Relaxed structures: Fm-3m NiSi2(111) on R-3m LiRhO2(0001)

7 cells of NiSi2(111) on 12 of LiRhO2(0001), with [2-31] along [1-100]; the film is strained by +4.5% and +4.5% in the plane and −2.7% along its normal. The learned potential PET-MAD placed the film on the substrate, for up to three pairs of terminations. DFT then relaxed up to 6 Å on each side of the interface, with the rest of the substrate held and the rest of the film rigid, and the same atoms of each slab alone.

The interface (48 Li, 28 Ni, 96 O, 48 Rh and 56 Si atoms), relaxed in r2SCAN+rVV10:
276
Lattice="9.1029 5.2556 0 0 10.5112 0 0 0 44.8" pbc="T T F"
Li 0 3.55 7.125
Li 3.034 3.55 7.125
Li 6.069 3.55 7.125
Li 0 8.806 7.125
Li 3.034 8.806 7.125
Li 6.069 8.806 7.125
O 1.516 2.678 7.898
O 4.55 2.678 7.898
O 1.516 7.934 7.898
O 4.55 7.934 7.898
O 7.585 7.934 7.898
O 7.585 13.189 7.898
O 3.033 5.221 7.968
O 6.067 5.221 7.968
O 3.033 10.477 7.968
O 6.067 10.477 7.968
O 9.102 10.477 7.968
O 9.102 15.733 7.968
Rh 3.033 7.002 8.987
Rh 6.067 7.002 8.987
Rh 9.101 7.002 8.987
Rh 3.033 12.257 8.987
Rh 6.067 12.257 8.987
Rh 9.101 12.257 8.987
Rh 1.516 4.392 9.058
Rh 4.55 4.392 9.058
Rh 7.584 4.392 9.058
Rh 1.516 9.648 9.058
Rh 4.55 9.648 9.058
Rh 7.584 9.648 9.058
O 1.514 0.913 10.092
O 3.033 3.472 10.124
O 1.514 6.169 10.092
O 4.549 6.169 10.092
O 7.583 6.169 10.092
O 3.033 8.728 10.124
O 6.067 8.728 10.124
O 9.102 8.728 10.124
O 4.549 11.424 10.092
O 7.583 11.424 10.092
O 6.067 13.984 10.124
O 9.102 13.984 10.124
Li 1.521 2.633 11.336
Li 4.555 2.633 11.336
Li 1.521 7.888 11.336
Li 4.555 7.888 11.336
Li 7.589 7.888 11.336
Li 7.589 13.144 11.336
Li 0.005 5.253 11.354
Li 3.039 5.253 11.354
Li 6.074 5.253 11.354
Li 0.005 10.509 11.354
Li 3.039 10.509 11.354
Li 6.074 10.509 11.354
O 0 1.752 12.572
O 3.034 1.752 12.572
O 1.517 4.38 12.572
O 4.551 4.38 12.572
O 7.586 4.38 12.572
O 0 7.008 12.572
O 3.034 7.008 12.572
O 6.069 7.008 12.572
O 1.517 9.635 12.572
O 4.551 9.635 12.572
O 7.586 9.635 12.572
O 6.069 12.263 12.572
Rh 1.517 0.876 13.657
Rh 0 3.504 13.657
Rh 3.034 3.504 13.657
Rh 6.069 3.504 13.657
Rh 1.517 6.131 13.657
Rh 4.551 6.131 13.657
Rh 7.586 6.132 13.657
Rh 0 8.759 13.657
Rh 3.034 8.759 13.657
Rh 6.069 8.759 13.657
Rh 4.551 11.387 13.657
Rh 7.586 11.387 13.657
O 0 0 14.742
O 1.517 2.628 14.742
O 4.551 2.628 14.742
O 0 5.256 14.742
O 3.034 5.256 14.742
O 6.069 5.256 14.742
O 1.517 7.883 14.742
O 4.551 7.883 14.742
O 7.586 7.883 14.742
O 3.034 10.511 14.742
O 6.069 10.511 14.742
O 7.586 13.139 14.742
Li 0 1.752 15.986
Li 3.034 1.752 15.986
Li 1.517 4.38 15.986
Li 4.551 4.38 15.986
Li 7.586 4.38 15.986
Li 0 7.008 15.986
Li 3.034 7.008 15.986
Li 6.069 7.008 15.986
Li 1.517 9.635 15.986
Li 4.551 9.635 15.986
Li 7.586 9.635 15.986
Li 6.069 12.263 15.986
O 1.517 0.876 17.229
O 0 3.504 17.229
O 3.034 3.504 17.229
O 6.069 3.504 17.229
O 1.517 6.131 17.229
O 4.551 6.131 17.229
O 7.586 6.132 17.229
O 0 8.759 17.229
O 3.034 8.759 17.229
O 6.069 8.759 17.229
O 4.551 11.387 17.229
O 7.586 11.387 17.229
Rh 0 0 18.314
Rh 1.517 2.628 18.314
Rh 4.551 2.628 18.314
Rh 0 5.256 18.314
Rh 3.034 5.256 18.314
Rh 6.069 5.256 18.314
Rh 1.517 7.883 18.314
Rh 4.551 7.883 18.314
Rh 7.586 7.883 18.314
Rh 3.034 10.511 18.314
Rh 6.069 10.511 18.314
Rh 7.586 13.139 18.314
O 0 1.752 19.399
O 3.034 1.752 19.399
O 1.517 4.38 19.399
O 4.551 4.38 19.399
O 7.586 4.38 19.399
O 0 7.008 19.399
O 3.034 7.008 19.399
O 6.069 7.008 19.399
O 1.517 9.635 19.399
O 4.551 9.635 19.399
O 7.586 9.635 19.399
O 6.069 12.263 19.399
Li 1.514 0.879 20.645
Li 1.512 6.131 20.64
Li 4.546 6.14 20.64
Li 7.586 6.136 20.645
Li 4.547 11.392 20.639
Li 7.584 11.39 20.639
Li 3.034 3.503 20.659
Li 6.067 3.505 20.661
Li 3.028 8.761 20.662
Li 6.062 8.759 20.66
Li 9.1 8.756 20.661
Li 9.098 14.012 20.665
O 1.516 2.645 21.884
O 4.547 2.647 21.876
O 3.032 5.226 21.899
O 6.069 5.229 21.91
O 1.507 7.91 21.888
O 4.548 7.905 21.881
O 7.592 7.905 21.887
O 3.029 10.474 21.91
O 6.067 10.475 21.904
O 9.1 10.482 21.904
O 7.582 13.168 21.887
O 9.098 15.74 21.922
Rh 6.063 12.25 22.948
Rh 0.001 1.745 22.966
Rh 1.518 4.384 23
Rh 4.547 4.383 23
Rh 7.581 4.386 23.018
Rh 3.029 6.997 22.95
Rh 6.067 7 22.954
Rh 1.513 9.636 23.019
Rh 4.547 9.635 23.007
Rh 7.585 9.642 23.004
Rh 3.032 12.249 22.952
Rh 9.098 12.253 22.957
O 1.522 0.911 24.007
O 3.033 3.454 24.049
O 1.513 6.16 23.994
O 4.547 6.163 23.986
O 7.58 6.175 23.999
O 4.55 11.411 24
O 7.577 11.415 24
O 0.01 3.466 24.065
O 3.028 8.706 24.055
O 6.065 8.718 24.064
O 6.056 13.965 24.052
O 9.098 13.962 24.059
Li 1.547 2.629 25.047
Li 4.568 7.844 25.001
Li 7.597 7.967 25.004
Li 4.537 13.064 24.992
Li 7.517 13.074 25.001
Li 1.507 7.795 25.075
Si 0.79 4.521 27.302
Si 6.001 10.522 27.276
Si 2.101 11.265 27.302
Si 4.707 3.79 27.362
Si 7.297 6.74 27.359
Si 3.381 7.501 27.377
Si 8.619 13.524 27.385
Ni 2.53 3.013 27.964
Ni 9.052 5.265 28.029
Ni 5.137 6.023 28.032
Ni 1.227 6.763 28.011
Ni 7.742 9.016 27.978
Ni 3.848 9.776 27.994
Ni 6.436 12.774 27.981
Si 0.365 2.26 28.637
Si 6.871 4.516 28.632
Si 2.958 5.265 28.629
Si 5.57 8.276 28.639
Si 1.68 9.024 28.638
Si 8.159 11.266 28.624
Si 4.265 12.023 28.626
Si 2.522 3.006 30.255
Si 9.036 5.266 30.298
Si 5.126 6.013 30.298
Si 1.221 6.758 30.288
Si 7.727 9.013 30.262
Si 3.835 9.77 30.272
Si 6.424 12.765 30.266
Ni 0.354 2.267 30.98
Ni 6.86 4.514 30.974
Ni 2.951 5.261 30.972
Ni 5.558 8.272 30.981
Ni 1.663 9.02 30.977
Ni 8.148 11.267 30.972
Ni 4.25 12.025 30.973
Si 4.687 3.768 31.691
Si 0.782 4.519 31.693
Si 7.288 6.771 31.693
Si 3.389 7.519 31.692
Si 5.983 10.526 31.694
Si 2.087 11.276 31.693
Si 8.59 13.526 31.69
Si 0.372 2.271 33.309
Si 6.875 4.523 33.309
Si 2.973 5.274 33.309
Si 5.574 8.277 33.309
Si 1.673 9.028 33.309
Si 8.175 11.28 33.309
Si 4.274 12.031 33.309
Ni 4.708 3.774 33.991
Ni 0.806 4.524 33.991
Ni 7.308 6.777 33.991
Ni 3.407 7.528 33.991
Ni 6.008 10.531 33.991
Ni 2.107 11.282 33.991
Ni 8.609 13.534 33.991
Si 2.541 3.021 34.71
Si 9.043 5.273 34.71
Si 5.142 6.024 34.71
Si 1.241 6.775 34.71
Si 7.743 9.027 34.71
Si 3.841 9.778 34.71
Si 6.442 12.781 34.71
Si 4.71 3.78 36.348
Si 0.809 4.531 36.348
Si 7.311 6.783 36.348
Si 3.41 7.534 36.348
Si 6.01 10.537 36.348
Si 2.109 11.288 36.348
Si 8.611 13.54 36.348
Ni 2.543 3.03 36.989
Ni 9.045 5.282 36.989
Ni 5.143 6.033 36.989
Ni 1.242 6.784 36.989
Ni 7.744 9.036 36.989
Ni 3.843 9.787 36.989
Ni 6.444 12.79 36.989
Si 0.376 2.279 37.695
Si 6.878 4.531 37.695
Si 2.977 5.282 37.695
Si 5.578 8.285 37.695
Si 1.677 9.036 37.695
Si 8.179 11.289 37.695
Si 4.277 12.039 37.695

The strained slab of Fm-3m NiSi2(111) alone (28 Ni and 56 Si atoms), relaxed in r2SCAN+rVV10:
84
Lattice="9.1029 5.2556 0 0 10.5112 0 0 0 24" pbc="T T F"
Si 4.689 3.74 6.819
Si 0.788 4.491 6.819
Si 7.29 6.744 6.819
Si 3.389 7.495 6.819
Si 5.989 10.498 6.819
Si 2.088 11.248 6.819
Si 8.59 13.501 6.819
Ni 2.526 2.999 7.502
Ni 9.028 5.252 7.502
Ni 5.127 6.003 7.502
Ni 1.226 6.753 7.502
Ni 7.728 9.006 7.502
Ni 3.826 9.757 7.502
Ni 6.427 12.76 7.502
Si 0.353 2.247 8.127
Si 6.855 4.5 8.127
Si 2.954 5.25 8.127
Si 5.555 8.254 8.127
Si 1.653 9.004 8.127
Si 8.156 11.257 8.127
Si 4.254 12.008 8.127
Si 2.521 2.998 9.769
Si 9.023 5.251 9.769
Si 5.122 6.001 9.769
Si 1.221 6.752 9.769
Si 7.723 9.005 9.769
Si 3.822 9.755 9.769
Si 6.423 12.758 9.769
Ni 0.349 2.252 10.476
Ni 6.851 4.505 10.476
Ni 2.95 5.256 10.476
Ni 5.551 8.259 10.476
Ni 1.649 9.01 10.476
Ni 8.152 11.262 10.476
Ni 4.25 12.013 10.476
Si 4.681 3.756 11.192
Si 0.78 4.507 11.192
Si 7.282 6.759 11.192
Si 3.381 7.51 11.192
Si 5.982 10.513 11.192
Si 2.08 11.264 11.192
Si 8.583 13.516 11.192
Si 0.369 2.259 12.808
Si 6.871 4.511 12.808
Si 2.97 5.262 12.808
Si 5.571 8.265 12.808
Si 1.669 9.016 12.808
Si 8.171 11.268 12.808
Si 4.27 12.019 12.808
Ni 4.704 3.762 13.491
Ni 0.803 4.513 13.491
Ni 7.305 6.765 13.491
Ni 3.404 7.516 13.491
Ni 6.004 10.519 13.491
Ni 2.103 11.27 13.491
Ni 8.605 13.523 13.491
Si 2.538 3.009 14.21
Si 9.04 5.262 14.21
Si 5.138 6.013 14.21
Si 1.237 6.763 14.21
Si 7.739 9.016 14.21
Si 3.838 9.767 14.21
Si 6.439 12.77 14.21
Si 4.706 3.768 15.848
Si 0.805 4.519 15.848
Si 7.307 6.771 15.848
Si 3.406 7.522 15.848
Si 6.007 10.525 15.848
Si 2.106 11.276 15.848
Si 8.608 13.529 15.848
Ni 2.539 3.018 16.489
Ni 9.041 5.271 16.489
Ni 5.14 6.021 16.489
Ni 1.239 6.772 16.489
Ni 7.741 9.025 16.489
Ni 3.84 9.775 16.489
Ni 6.44 12.778 16.489
Si 0.372 2.267 17.194
Si 6.875 4.52 17.194
Si 2.973 5.271 17.194
Si 5.574 8.274 17.194
Si 1.673 9.025 17.194
Si 8.175 11.277 17.194
Si 4.274 12.028 17.194
